Relaxed structures from a DFT study of Mn at the Σ19 (331)[1-10] symmetric tilt grain boundary in fcc Cu

They can include metastable forms and reference structures, such as a clean host or a free molecule. Learned potentials proposed many of the starting structures, and made any amorphous part.

A periodic cell (Cu223Mn, net moment 4.3 μB), relaxed in r2SCAN with the first 40 atoms held:
224
Lattice="10.1135 0 0 5.0567 11.0209 0 0 0 23.4153" pbc="T T T"
Cu 6.321 10.588 0.041
Cu 8.849 10.588 0.041
Cu 11.377 10.588 0.041
Cu 13.906 10.588 0.041
Cu 3.793 7.366 0.924
Cu 6.321 7.366 0.924
Cu 8.849 7.366 0.924
Cu 11.377 7.366 0.924
Cu 2.528 1.456 1.102
Cu 5.057 1.456 1.102
Cu 7.585 1.456 1.102
Cu 10.113 1.456 1.102
Cu 3.793 3.481 1.735
Cu 6.321 3.481 1.735
Cu 8.849 3.481 1.735
Cu 11.377 3.481 1.735
Cu 5.057 9.271 1.764
Cu 7.585 9.271 1.764
Cu 10.113 9.271 1.764
Cu 12.641 9.271 1.764
Cu 2.528 3.761 21.651
Cu 5.057 3.761 21.651
Cu 7.585 3.761 21.651
Cu 10.113 3.761 21.651
Cu 6.321 8.992 21.681
Cu 8.849 8.992 21.681
Cu 11.377 8.992 21.681
Cu 13.906 8.992 21.681
Cu 5.057 6.966 22.313
Cu 7.585 6.966 22.313
Cu 10.113 6.966 22.313
Cu 12.641 6.966 22.313
Cu 1.264 1.856 22.492
Cu 3.793 1.856 22.492
Cu 6.321 1.856 22.492
Cu 8.849 1.856 22.492
Cu 3.793 5.078 23.374
Cu 6.321 5.078 23.374
Cu 8.849 5.078 23.374
Cu 11.377 5.078 23.374
Cu 5.056 5.628 2.311
Cu 7.584 5.628 2.31
Cu 10.112 5.629 2.307
Cu 12.641 5.628 2.31
Cu 1.262 0.127 2.718
Cu 3.79 0.127 2.716
Cu 6.319 0.127 2.716
Cu 8.848 0.127 2.718
Cu 3.791 7.698 3.338
Cu 6.317 7.698 3.338
Cu 8.846 7.696 3.337
Cu 11.376 7.696 3.337
Cu 2.526 2.15 3.483
Cu 7.584 2.15 3.483
Cu 10.112 2.149 3.485
Cu 5.055 2.151 3.482
Cu 3.791 4.238 4.112
Cu 6.319 4.238 4.113
Cu 8.849 4.239 4.11
Cu 11.375 4.239 4.11
Cu 5.054 9.69 4.285
Cu 7.583 9.689 4.285
Cu 10.111 9.686 4.276
Cu 12.639 9.689 4.285
Cu 10.112 6.25 4.909
Cu 5.055 6.253 4.916
Cu 7.581 6.25 4.911
Cu 12.642 6.25 4.912
Cu 3.79 0.681 5.143
Cu 6.32 0.681 5.144
Cu 1.263 0.681 5.152
Cu 8.846 0.681 5.152
Cu 2.522 2.744 5.848
Cu 7.587 2.745 5.849
Cu 8.846 8.252 5.847
Cu 11.377 8.252 5.847
Cu 5.054 2.738 5.85
Cu 10.111 2.739 5.854
Cu 3.79 8.258 5.853
Cu 6.318 8.258 5.853
Cu 8.847 4.801 6.549
Cu 11.375 4.801 6.55
Cu 3.793 4.795 6.553
Cu 6.315 4.796 6.552
Cu 10.11 10.249 6.777
Cu 5.054 10.257 6.794
Cu 7.585 10.257 6.799
Cu 12.636 10.256 6.8
Cu 5.054 6.82 7.415
Cu 7.576 6.811 7.406
Cu 10.111 6.816 7.405
Cu 12.647 6.811 7.406
Cu 1.257 1.247 7.6
Cu 8.85 1.247 7.6
Cu 3.778 1.258 7.582
Cu 6.33 1.258 7.582
Cu 2.521 3.337 8.222
Cu 5.054 3.325 8.227
Cu 7.587 3.337 8.222
Cu 10.111 3.338 8.222
Cu 6.314 8.812 8.373
Cu 8.833 8.788 8.367
Cu 11.389 8.788 8.368
Cu 13.909 8.812 8.374
Cu 3.793 5.351 8.973
Cu 6.315 5.351 8.973
Cu 8.847 5.361 8.971
Cu 11.375 5.361 8.97
Cu 5.053 10.879 9.411
Cu 7.552 10.879 9.421
Mn 10.11 10.855 9.414
Cu 12.668 10.877 9.423
Cu 5.052 7.227 9.931
Cu 7.569 7.222 9.924
Cu 10.109 7.23 9.921
Cu 12.649 7.221 9.924
Cu 1.254 2.025 9.984
Cu 3.771 2.034 9.993
Cu 6.334 2.035 9.994
Cu 8.85 2.025 9.985
Cu 2.517 4.067 10.607
Cu 5.053 4.055 10.609
Cu 7.588 4.068 10.607
Cu 10.109 4.061 10.605
Cu 6.308 9.121 10.803
Cu 8.823 9.082 10.827
Cu 11.39 9.081 10.828
Cu 13.904 9.12 10.804
Cu 3.787 5.943 11.674
Cu 6.314 5.943 11.673
Cu 8.845 5.953 11.671
Cu 11.369 5.954 11.67
Cu 1.261 0.415 11.751
Cu 3.783 0.411 11.759
Cu 6.332 0.411 11.759
Cu 8.854 0.415 11.751
Cu 3.79 3.655 12.632
Cu 6.324 3.655 12.632
Cu 8.851 3.66 12.633
Cu 11.377 3.66 12.633
Cu 5.055 9.561 12.824
Cu 7.574 9.564 12.829
Cu 10.111 9.567 12.818
Cu 12.648 9.564 12.829
Cu 3.791 7.536 13.45
Cu 6.319 7.536 13.45
Cu 8.847 7.542 13.45
Cu 11.377 7.542 13.45
Cu 2.525 1.75 13.472
Cu 5.057 1.747 13.467
Cu 7.589 1.749 13.472
Cu 10.114 1.75 13.467
Cu 2.527 5.389 14.027
Cu 5.056 5.386 14.024
Cu 7.585 5.389 14.027
Cu 10.113 5.392 14.024
Cu 6.319 10.895 14.434
Cu 8.848 10.893 14.433
Cu 11.378 10.893 14.433
Cu 13.908 10.895 14.433
Cu 3.793 3.317 15.047
Cu 6.321 3.317 15.047
Cu 8.85 3.319 15.048
Cu 11.376 3.319 15.048
Cu 5.057 8.865 15.2
Cu 7.585 8.866 15.201
Cu 10.114 8.867 15.198
Cu 12.643 8.866 15.201
Cu 3.793 6.774 15.828
Cu 6.321 6.773 15.828
Cu 8.85 6.775 15.828
Cu 11.377 6.775 15.828
Cu 2.527 1.327 15.996
Cu 5.056 1.326 15.995
Cu 7.585 1.327 15.996
Cu 10.113 1.328 15.996
Cu 2.529 4.758 16.627
Cu 5.057 4.758 16.627
Cu 7.585 4.758 16.627
Cu 10.113 4.76 16.628
Cu 6.32 10.33 16.86
Cu 8.849 10.33 16.861
Cu 11.377 10.33 16.861
Cu 13.905 10.33 16.86
Cu 1.264 2.756 17.564
Cu 3.792 2.756 17.564
Cu 6.32 2.756 17.564
Cu 8.848 2.756 17.564
Cu 5.056 8.266 17.566
Cu 7.584 8.266 17.566
Cu 10.113 8.266 17.565
Cu 12.641 8.266 17.566
Cu 3.792 6.202 18.27
Cu 6.32 6.202 18.269
Cu 8.848 6.203 18.27
Cu 11.377 6.203 18.27
Cu 2.527 0.752 18.5
Cu 5.056 0.752 18.5
Cu 7.584 0.752 18.5
Cu 10.112 0.752 18.501
Cu 2.528 4.186 19.132
Cu 5.056 4.186 19.132
Cu 7.584 4.186 19.132
Cu 10.113 4.186 19.132
Cu 6.32 9.758 19.302
Cu 8.848 9.758 19.302
Cu 11.376 9.758 19.302
Cu 13.905 9.758 19.302
Cu 5.055 7.666 19.933
Cu 7.584 7.667 19.933
Cu 10.112 7.667 19.932
Cu 12.64 7.667 19.933
Cu 1.264 2.192 20.078
Cu 3.792 2.192 20.078
Cu 6.32 2.192 20.078
Cu 8.848 2.192 20.078
Cu 3.791 5.641 20.699
Cu 6.32 5.641 20.699
Cu 8.849 5.641 20.699
Cu 11.377 5.641 20.699
Cu 2.528 0.121 21.104
Cu 5.057 0.12 21.104
Cu 7.585 0.121 21.104
Cu 10.113 0.121 21.104

A periodic cell (Cu223Mn, net moment 4.3 μB), relaxed in r2SCAN with the first 40 atoms held:
224
Lattice="10.1135 0 0 5.0567 11.0209 0 0 0 23.4153" pbc="T T T"
Cu 6.321 10.588 0.041
Cu 8.849 10.588 0.041
Cu 11.377 10.588 0.041
Cu 13.906 10.588 0.041
Cu 3.793 7.366 0.924
Cu 6.321 7.366 0.924
Cu 8.849 7.366 0.924
Cu 11.377 7.366 0.924
Cu 2.528 1.456 1.102
Cu 5.057 1.456 1.102
Cu 7.585 1.456 1.102
Cu 10.113 1.456 1.102
Cu 3.793 3.481 1.735
Cu 6.321 3.481 1.735
Cu 8.849 3.481 1.735
Cu 11.377 3.481 1.735
Cu 5.057 9.271 1.764
Cu 7.585 9.271 1.764
Cu 10.113 9.271 1.764
Cu 12.641 9.271 1.764
Cu 2.528 3.761 21.651
Cu 5.057 3.761 21.651
Cu 7.585 3.761 21.651
Cu 10.113 3.761 21.651
Cu 6.321 8.992 21.681
Cu 8.849 8.992 21.681
Cu 11.377 8.992 21.681
Cu 13.906 8.992 21.681
Cu 5.057 6.966 22.313
Cu 7.585 6.966 22.313
Cu 10.113 6.966 22.313
Cu 12.641 6.966 22.313
Cu 1.264 1.856 22.492
Cu 3.793 1.856 22.492
Cu 6.321 1.856 22.492
Cu 8.849 1.856 22.492
Cu 3.793 5.078 23.374
Cu 6.321 5.078 23.374
Cu 8.849 5.078 23.374
Cu 11.377 5.078 23.374
Cu 5.056 5.628 2.311
Cu 7.584 5.628 2.311
Cu 10.112 5.628 2.309
Cu 12.641 5.628 2.309
Cu 1.262 0.129 2.714
Cu 3.791 0.129 2.714
Cu 6.319 0.129 2.713
Cu 8.848 0.129 2.714
Cu 3.791 7.695 3.337
Cu 6.318 7.694 3.338
Cu 8.846 7.695 3.337
Cu 11.375 7.695 3.336
Cu 2.527 2.153 3.481
Cu 5.055 2.153 3.482
Cu 7.583 2.153 3.482
Cu 10.111 2.153 3.481
Cu 3.791 4.239 4.115
Cu 6.319 4.24 4.116
Cu 8.847 4.239 4.115
Cu 11.376 4.238 4.111
Cu 5.054 9.69 4.278
Cu 7.583 9.69 4.278
Cu 10.111 9.69 4.277
Cu 12.64 9.69 4.277
Cu 10.112 6.249 4.911
Cu 12.64 6.249 4.91
Cu 5.055 6.251 4.918
Cu 7.583 6.251 4.917
Cu 1.262 0.69 5.138
Cu 3.791 0.687 5.14
Cu 6.319 0.686 5.139
Cu 8.847 0.687 5.14
Cu 3.792 8.257 5.844
Cu 6.319 8.256 5.847
Cu 8.846 8.257 5.844
Cu 11.376 8.257 5.842
Cu 2.526 2.743 5.852
Cu 5.055 2.743 5.852
Cu 7.582 2.743 5.852
Cu 10.111 2.743 5.852
Cu 3.791 4.801 6.559
Cu 6.318 4.803 6.562
Cu 8.845 4.801 6.559
Cu 11.375 4.8 6.551
Cu 5.057 10.266 6.772
Cu 7.58 10.266 6.772
Cu 10.11 10.261 6.775
Cu 12.64 10.262 6.775
Cu 5.055 6.822 7.417
Cu 7.583 6.822 7.416
Cu 10.109 6.817 7.399
Cu 12.642 6.817 7.399
Cu 1.261 1.248 7.591
Cu 3.79 1.246 7.588
Cu 6.318 1.242 7.587
Cu 8.847 1.246 7.588
Cu 2.526 3.334 8.222
Cu 5.055 3.33 8.223
Cu 7.581 3.33 8.223
Cu 10.111 3.333 8.222
Cu 8.839 8.834 8.347
Cu 11.376 8.824 8.348
Cu 13.913 8.834 8.347
Cu 6.319 8.831 8.354
Cu 3.796 5.354 8.987
Cu 6.319 5.355 8.992
Cu 8.841 5.354 8.987
Cu 11.375 5.36 8.976
Cu 5.053 10.883 9.396
Cu 7.582 10.883 9.396
Cu 10.112 10.871 9.396
Cu 12.637 10.871 9.396
Cu 5.062 7.257 9.911
Cu 7.572 7.257 9.911
Cu 10.087 7.258 9.87
Cu 12.661 7.258 9.87
Cu 1.26 2.008 9.975
Cu 3.789 1.997 9.968
Cu 6.316 1.99 9.967
Cu 8.844 1.997 9.968
Cu 2.527 4.032 10.606
Cu 5.057 4.011 10.607
Cu 7.577 4.011 10.607
Cu 10.107 4.032 10.606
Cu 8.844 9.137 10.783
Cu 11.371 9.111 10.786
Cu 13.898 9.138 10.782
Cu 6.314 9.15 10.782
Cu 3.836 5.94 11.631
Cu 6.315 5.934 11.643
Cu 8.795 5.94 11.63
Cu 6.323 0.395 11.746
Mn 11.372 6.039 11.71
Cu 1.266 0.413 11.755
Cu 3.796 0.405 11.751
Cu 8.85 0.405 11.751
Cu 11.379 3.647 12.639
Cu 3.785 3.679 12.646
Cu 6.322 3.672 12.646
Cu 8.859 3.679 12.646
Cu 5.053 9.539 12.809
Cu 7.585 9.54 12.81
Cu 10.113 9.537 12.815
Cu 12.639 9.536 12.815
Cu 3.773 7.513 13.441
Cu 6.32 7.52 13.437
Cu 8.866 7.513 13.44
Cu 2.535 1.746 13.464
Cu 10.109 1.746 13.465
Cu 5.058 1.752 13.454
Cu 7.585 1.752 13.454
Cu 11.376 7.569 13.595
Cu 5.057 5.389 14.036
Cu 7.584 5.389 14.036
Cu 2.527 5.382 14.069
Cu 10.114 5.382 14.069
Cu 6.321 10.887 14.414
Cu 8.849 10.888 14.415
Cu 11.378 10.887 14.416
Cu 13.906 10.888 14.415
Cu 6.321 3.311 15.05
Cu 3.795 3.31 15.053
Cu 8.847 3.309 15.054
Cu 11.378 3.308 15.054
Cu 5.06 8.859 15.187
Cu 7.584 8.86 15.187
Cu 10.097 8.885 15.228
Cu 12.66 8.885 15.228
Cu 3.793 6.779 15.837
Cu 6.321 6.775 15.828
Cu 8.85 6.779 15.836
Cu 11.378 6.779 15.894
Cu 2.528 1.319 15.988
Cu 5.057 1.319 15.986
Cu 7.585 1.318 15.986
Cu 10.114 1.319 15.988
Cu 2.53 4.751 16.641
Cu 5.056 4.758 16.628
Cu 7.586 4.758 16.627
Cu 10.112 4.751 16.641
Cu 6.321 10.327 16.851
Cu 8.842 10.335 16.861
Cu 11.377 10.334 16.864
Cu 13.913 10.335 16.861
Cu 1.264 2.747 17.564
Cu 3.793 2.748 17.563
Cu 8.848 2.747 17.563
Cu 6.321 2.751 17.559
Cu 5.057 8.267 17.562
Cu 7.584 8.268 17.562
Cu 10.111 8.273 17.584
Cu 12.643 8.273 17.584
Cu 3.792 6.202 18.274
Cu 6.321 6.203 18.269
Cu 8.849 6.202 18.273
Cu 11.377 6.198 18.294
Cu 2.526 0.75 18.5
Cu 10.115 0.749 18.5
Cu 5.055 0.75 18.499
Cu 7.584 0.75 18.5
Cu 2.529 4.179 19.136
Cu 5.057 4.183 19.13
Cu 7.584 4.183 19.13
Cu 10.112 4.179 19.136
Cu 6.32 9.757 19.3
Cu 8.847 9.759 19.305
Cu 11.377 9.761 19.309
Cu 13.906 9.759 19.305
Cu 5.055 7.667 19.932
Cu 7.583 7.667 19.931
Cu 10.111 7.667 19.94
Cu 12.64 7.667 19.94
Cu 1.264 2.189 20.079
Cu 3.792 2.189 20.078
Cu 6.32 2.191 20.077
Cu 8.848 2.189 20.078
Cu 3.792 5.639 20.699
Cu 6.32 5.641 20.698
Cu 8.848 5.639 20.699
Cu 11.377 5.638 20.706
Cu 2.528 0.12 21.105
Cu 5.056 0.121 21.106
Cu 7.585 0.121 21.106
Cu 10.113 0.12 21.105

A periodic cell (Cu223Mn, net moment 4.3 μB), relaxed in r2SCAN with the first 40 atoms held:
224
Lattice="10.1135 0 0 5.0567 11.0209 0 0 0 23.4153" pbc="T T T"
Cu 6.321 10.588 0.041
Cu 8.849 10.588 0.041
Cu 11.377 10.588 0.041
Cu 13.906 10.588 0.041
Cu 3.793 7.366 0.924
Cu 6.321 7.366 0.924
Cu 8.849 7.366 0.924
Cu 11.377 7.366 0.924
Cu 2.528 1.456 1.102
Cu 5.057 1.456 1.102
Cu 7.585 1.456 1.102
Cu 10.113 1.456 1.102
Cu 3.793 3.481 1.735
Cu 6.321 3.481 1.735
Cu 8.849 3.481 1.735
Cu 11.377 3.481 1.735
Cu 5.057 9.271 1.764
Cu 7.585 9.271 1.764
Cu 10.113 9.271 1.764
Cu 12.641 9.271 1.764
Cu 2.528 3.761 21.651
Cu 5.057 3.761 21.651
Cu 7.585 3.761 21.651
Cu 10.113 3.761 21.651
Cu 6.321 8.992 21.681
Cu 8.849 8.992 21.681
Cu 11.377 8.992 21.681
Cu 13.906 8.992 21.681
Cu 5.057 6.966 22.313
Cu 7.585 6.966 22.313
Cu 10.113 6.966 22.313
Cu 12.641 6.966 22.313
Cu 1.264 1.856 22.492
Cu 3.793 1.856 22.492
Cu 6.321 1.856 22.492
Cu 8.849 1.856 22.492
Cu 3.793 5.078 23.374
Cu 6.321 5.078 23.374
Cu 8.849 5.078 23.374
Cu 11.377 5.078 23.374
Cu 5.056 5.629 2.31
Cu 7.584 5.629 2.31
Cu 10.112 5.629 2.31
Cu 12.641 5.629 2.31
Cu 1.262 0.13 2.715
Cu 3.791 0.13 2.716
Cu 6.319 0.13 2.716
Cu 8.848 0.13 2.716
Cu 3.789 7.701 3.337
Cu 6.319 7.703 3.335
Cu 8.848 7.702 3.337
Cu 11.375 7.7 3.337
Cu 2.526 2.152 3.488
Cu 5.055 2.152 3.485
Cu 7.584 2.152 3.485
Cu 10.112 2.152 3.488
Cu 3.79 4.239 4.113
Cu 6.32 4.24 4.112
Cu 8.848 4.239 4.113
Cu 11.376 4.239 4.116
Cu 5.054 9.697 4.281
Cu 7.583 9.697 4.281
Cu 10.112 9.696 4.281
Cu 12.639 9.696 4.281
Cu 5.055 6.257 4.907
Cu 7.583 6.258 4.907
Cu 10.112 6.256 4.911
Cu 12.639 6.256 4.911
Cu 6.319 0.687 5.15
Cu 1.262 0.687 5.151
Cu 3.791 0.686 5.152
Cu 8.848 0.686 5.152
Cu 6.319 8.267 5.843
Cu 8.848 8.266 5.845
Cu 11.375 8.266 5.846
Cu 13.903 8.266 5.844
Cu 2.526 2.74 5.863
Cu 5.053 2.743 5.855
Cu 7.584 2.743 5.855
Cu 10.111 2.74 5.863
Cu 3.791 4.808 6.545
Cu 6.318 4.809 6.545
Cu 8.846 4.808 6.545
Cu 11.375 4.801 6.551
Cu 5.055 10.263 6.792
Cu 7.582 10.263 6.792
Cu 10.111 10.265 6.791
Cu 12.639 10.264 6.791
Cu 5.057 6.834 7.399
Cu 7.582 6.834 7.399
Cu 10.113 6.829 7.403
Cu 12.639 6.829 7.402
Cu 1.261 1.248 7.623
Cu 3.786 1.249 7.608
Cu 8.85 1.25 7.609
Cu 6.318 1.252 7.602
Cu 2.527 3.338 8.236
Cu 5.058 3.345 8.217
Cu 7.578 3.345 8.216
Cu 10.108 3.338 8.236
Cu 6.319 8.821 8.368
Cu 8.853 8.815 8.363
Cu 11.376 8.819 8.367
Cu 13.899 8.814 8.363
Cu 3.799 5.375 8.951
Cu 6.318 5.373 8.959
Cu 8.839 5.375 8.951
Cu 11.376 5.37 8.958
Cu 5.045 10.865 9.412
Cu 7.589 10.866 9.412
Cu 10.113 10.885 9.408
Cu 12.635 10.885 9.408
Cu 5.05 7.236 9.917
Cu 7.584 7.236 9.917
Cu 10.109 7.232 9.927
Cu 12.638 7.232 9.927
Cu 3.828 2.039 9.986
Cu 6.316 2.031 9.986
Cu 8.805 2.04 9.986
Mn 1.26 2.023 10.162
Cu 2.549 4.134 10.605
Cu 5.059 4.082 10.598
Cu 7.575 4.082 10.597
Cu 10.086 4.134 10.604
Cu 6.314 9.101 10.799
Cu 8.846 9.126 10.787
Cu 11.37 9.128 10.789
Cu 13.895 9.126 10.787
Cu 3.771 0.402 11.737
Cu 6.323 0.407 11.741
Cu 8.874 0.402 11.737
Cu 3.806 5.977 11.685
Cu 6.315 5.958 11.667
Cu 8.825 5.977 11.685
Cu 11.372 5.978 11.687
Cu 1.267 0.289 11.848
Cu 3.796 3.661 12.623
Cu 6.322 3.656 12.624
Cu 8.849 3.661 12.622
Cu 11.379 3.671 12.612
Cu 5.036 9.488 12.83
Cu 7.602 9.487 12.83
Cu 10.113 9.547 12.812
Cu 12.638 9.547 12.812
Cu 5.054 1.741 13.45
Cu 7.59 1.741 13.45
Cu 10.121 1.75 13.447
Cu 2.522 1.75 13.447
Cu 3.774 7.516 13.491
Cu 6.319 7.504 13.479
Cu 8.866 7.515 13.49
Cu 11.377 7.536 13.477
Cu 2.526 5.376 14.035
Cu 5.055 5.373 14.036
Cu 7.586 5.372 14.036
Cu 10.115 5.376 14.036
Cu 6.321 10.869 14.419
Cu 8.844 10.886 14.413
Cu 11.378 10.889 14.416
Cu 13.912 10.886 14.413
Cu 3.792 3.306 15.039
Cu 6.321 3.304 15.039
Cu 8.85 3.305 15.039
Cu 11.378 3.312 15.036
Cu 5.057 8.857 15.213
Cu 7.586 8.856 15.213
Cu 10.114 8.87 15.206
Cu 12.642 8.87 15.207
Cu 3.793 6.767 15.847
Cu 6.321 6.763 15.845
Cu 8.85 6.767 15.847
Cu 11.378 6.771 15.839
Cu 2.526 1.319 15.98
Cu 5.054 1.318 15.983
Cu 7.587 1.318 15.983
Cu 10.116 1.319 15.98
Cu 2.529 4.748 16.627
Cu 5.057 4.745 16.628
Cu 7.586 4.745 16.628
Cu 10.113 4.748 16.627
Cu 6.321 10.328 16.859
Cu 8.848 10.33 16.857
Cu 11.377 10.331 16.857
Cu 13.907 10.33 16.857
Cu 1.264 2.747 17.556
Cu 3.791 2.745 17.558
Cu 6.321 2.744 17.558
Cu 8.85 2.745 17.558
Cu 5.057 8.265 17.575
Cu 7.584 8.265 17.575
Cu 10.113 8.266 17.57
Cu 12.641 8.266 17.57
Cu 3.792 6.196 18.274
Cu 6.321 6.195 18.274
Cu 8.849 6.196 18.274
Cu 11.377 6.197 18.271
Cu 2.527 0.749 18.496
Cu 5.055 0.748 18.497
Cu 7.585 0.748 18.498
Cu 10.113 0.749 18.497
Cu 2.528 4.178 19.13
Cu 5.056 4.177 19.13
Cu 7.585 4.177 19.131
Cu 10.113 4.179 19.13
Cu 6.32 9.757 19.305
Cu 8.848 9.757 19.303
Cu 11.377 9.757 19.302
Cu 13.905 9.757 19.303
Cu 5.055 7.664 19.936
Cu 7.583 7.664 19.936
Cu 10.112 7.665 19.934
Cu 12.64 7.665 19.934
Cu 1.264 2.189 20.076
Cu 3.792 2.188 20.077
Cu 6.32 2.187 20.077
Cu 8.849 2.188 20.077
Cu 3.792 5.638 20.699
Cu 6.32 5.638 20.699
Cu 8.849 5.638 20.699
Cu 11.377 5.638 20.698
Cu 2.528 0.12 21.104
Cu 5.057 0.12 21.104
Cu 7.585 0.119 21.105
Cu 10.113 0.12 21.104

A periodic cell (Cu223Mn, net moment 4.3 μB), relaxed in r2SCAN with the first 40 atoms held:
224
Lattice="10.1135 0 0 5.0567 11.0209 0 0 0 23.4153" pbc="T T T"
Cu 6.321 10.588 0.041
Cu 8.849 10.588 0.041
Cu 11.377 10.588 0.041
Cu 13.906 10.588 0.041
Cu 3.793 7.366 0.924
Cu 6.321 7.366 0.924
Cu 8.849 7.366 0.924
Cu 11.377 7.366 0.924
Cu 2.528 1.456 1.102
Cu 5.057 1.456 1.102
Cu 7.585 1.456 1.102
Cu 10.113 1.456 1.102
Cu 3.793 3.481 1.735
Cu 6.321 3.481 1.735
Cu 8.849 3.481 1.735
Cu 11.377 3.481 1.735
Cu 5.057 9.271 1.764
Cu 7.585 9.271 1.764
Cu 10.113 9.271 1.764
Cu 12.641 9.271 1.764
Cu 2.528 3.761 21.651
Cu 5.057 3.761 21.651
Cu 7.585 3.761 21.651
Cu 10.113 3.761 21.651
Cu 6.321 8.992 21.681
Cu 8.849 8.992 21.681
Cu 11.377 8.992 21.681
Cu 13.906 8.992 21.681
Cu 5.057 6.966 22.313
Cu 7.585 6.966 22.313
Cu 10.113 6.966 22.313
Cu 12.641 6.966 22.313
Cu 1.264 1.856 22.492
Cu 3.793 1.856 22.492
Cu 6.321 1.856 22.492
Cu 8.849 1.856 22.492
Cu 3.793 5.078 23.374
Cu 6.321 5.078 23.374
Cu 8.849 5.078 23.374
Cu 11.377 5.078 23.374
Cu 5.057 5.629 2.312
Cu 7.583 5.629 2.312
Cu 10.112 5.628 2.31
Cu 12.641 5.627 2.31
Cu 1.262 0.129 2.716
Cu 3.79 0.129 2.714
Cu 6.319 0.13 2.714
Cu 8.848 0.129 2.714
Cu 3.791 7.697 3.34
Cu 6.318 7.698 3.341
Cu 8.845 7.696 3.34
Cu 11.375 7.694 3.332
Cu 2.525 2.155 3.481
Cu 5.055 2.154 3.483
Cu 7.583 2.154 3.483
Cu 10.114 2.155 3.48
Cu 3.793 4.239 4.115
Cu 6.319 4.24 4.118
Cu 8.846 4.239 4.115
Cu 11.376 4.239 4.114
Cu 5.054 9.691 4.284
Cu 7.582 9.691 4.284
Cu 10.109 9.691 4.276
Cu 12.641 9.691 4.276
Cu 10.11 6.249 4.911
Cu 12.642 6.249 4.911
Cu 5.055 6.254 4.92
Cu 7.583 6.254 4.92
Cu 1.262 0.69 5.145
Cu 3.783 0.695 5.137
Cu 6.319 0.685 5.141
Cu 8.855 0.696 5.137
Cu 11.375 8.251 5.833
Cu 2.526 2.746 5.855
Cu 5.058 2.737 5.858
Cu 7.579 2.737 5.858
Cu 10.11 2.747 5.855
Cu 3.79 8.259 5.854
Cu 6.319 8.26 5.854
Cu 8.847 8.259 5.854
Cu 3.798 4.796 6.555
Cu 6.318 4.802 6.562
Cu 8.838 4.796 6.555
Cu 11.375 4.803 6.554
Cu 5.06 10.268 6.786
Cu 7.576 10.269 6.785
Cu 10.092 10.276 6.764
Cu 12.657 10.276 6.764
Cu 5.06 6.822 7.421
Cu 7.578 6.822 7.421
Cu 10.097 6.807 7.408
Cu 12.653 6.807 7.408
Cu 6.318 1.235 7.608
Cu 1.261 1.258 7.596
Cu 3.786 1.253 7.599
Cu 8.849 1.253 7.6
Cu 2.526 3.345 8.225
Cu 5.056 3.333 8.228
Cu 7.58 3.333 8.228
Cu 10.11 3.345 8.225
Cu 6.319 8.822 8.369
Cu 8.819 8.822 8.368
Mn 11.375 8.832 8.392
Cu 13.933 8.821 8.368
Cu 3.798 5.363 8.984
Cu 6.318 5.363 8.988
Cu 8.839 5.363 8.983
Cu 11.375 5.374 8.979
Cu 5.056 10.895 9.405
Cu 7.578 10.895 9.404
Cu 10.101 10.908 9.435
Cu 12.647 10.907 9.435
Cu 5.057 7.243 9.947
Cu 7.577 7.243 9.947
Cu 1.259 2.028 9.981
Cu 3.778 2.031 9.986
Cu 6.316 2.023 9.992
Cu 8.853 2.03 9.987
Cu 10.093 7.22 9.966
Cu 12.654 7.22 9.967
Cu 5.053 4.047 10.609
Cu 7.581 4.047 10.609
Cu 2.522 4.063 10.607
Cu 10.112 4.062 10.608
Cu 8.85 9.148 10.789
Cu 13.891 9.148 10.789
Cu 6.314 9.152 10.785
Cu 11.371 9.108 10.858
Cu 3.8 5.924 11.689
Cu 6.315 5.931 11.672
Cu 8.829 5.924 11.689
Cu 11.371 5.938 11.69
Cu 1.267 0.422 11.752
Cu 3.79 0.424 11.756
Cu 6.323 0.41 11.758
Cu 8.857 0.423 11.756
Cu 3.792 3.637 12.632
Cu 6.322 3.642 12.635
Cu 8.853 3.637 12.632
Cu 11.379 3.644 12.631
Cu 5.058 9.554 12.813
Cu 7.581 9.554 12.813
Cu 10.098 9.566 12.836
Cu 12.654 9.565 12.836
Cu 6.32 7.528 13.446
Cu 2.527 1.741 13.479
Cu 5.058 1.737 13.476
Cu 7.587 1.737 13.476
Cu 10.118 1.741 13.478
Cu 3.792 7.531 13.451
Cu 8.849 7.531 13.451
Cu 11.377 7.543 13.452
Cu 2.528 5.382 14.025
Cu 5.057 5.377 14.027
Cu 7.584 5.377 14.028
Cu 10.114 5.382 14.025
Cu 6.321 10.882 14.43
Cu 8.843 10.886 14.438
Cu 11.378 10.884 14.438
Cu 13.913 10.886 14.437
Cu 3.793 3.311 15.049
Cu 8.85 3.311 15.049
Cu 11.378 3.315 15.05
Cu 6.321 3.308 15.051
Cu 5.059 8.857 15.196
Cu 7.586 8.857 15.196
Cu 10.113 8.859 15.205
Cu 12.645 8.859 15.205
Cu 3.793 6.767 15.828
Cu 6.321 6.767 15.826
Cu 8.849 6.767 15.828
Cu 11.378 6.768 15.828
Cu 2.526 1.322 15.999
Cu 5.056 1.319 15.999
Cu 7.586 1.319 15.999
Cu 10.115 1.322 15.999
Cu 2.529 4.754 16.629
Cu 5.058 4.753 16.628
Cu 7.585 4.753 16.628
Cu 10.113 4.754 16.629
Cu 6.321 10.324 16.859
Cu 8.848 10.324 16.862
Cu 11.378 10.324 16.864
Cu 13.907 10.324 16.862
Cu 1.264 2.753 17.566
Cu 3.792 2.752 17.565
Cu 6.321 2.75 17.566
Cu 8.849 2.752 17.565
Cu 5.057 8.261 17.564
Cu 7.584 8.261 17.564
Cu 10.113 8.261 17.568
Cu 12.642 8.261 17.568
Cu 3.793 6.199 18.271
Cu 6.321 6.199 18.269
Cu 8.848 6.199 18.27
Cu 11.377 6.198 18.271
Cu 2.528 0.748 18.501
Cu 5.056 0.748 18.502
Cu 7.585 0.748 18.503
Cu 10.113 0.748 18.501
Cu 2.528 4.184 19.133
Cu 5.057 4.183 19.133
Cu 7.585 4.183 19.133
Cu 10.113 4.183 19.133
Cu 6.32 9.755 19.302
Cu 8.848 9.754 19.303
Cu 11.377 9.755 19.304
Cu 13.905 9.754 19.303
Cu 5.055 7.665 19.932
Cu 7.583 7.665 19.932
Cu 10.112 7.664 19.934
Cu 12.64 7.664 19.934
Cu 1.264 2.19 20.078
Cu 3.792 2.19 20.078
Cu 6.32 2.19 20.078
Cu 8.849 2.19 20.078
Cu 3.792 5.64 20.7
Cu 6.32 5.64 20.698
Cu 8.848 5.64 20.699
Cu 11.377 5.64 20.7
Cu 2.528 0.12 21.104
Cu 5.056 0.12 21.104
Cu 7.585 0.12 21.104
Cu 10.113 0.12 21.104
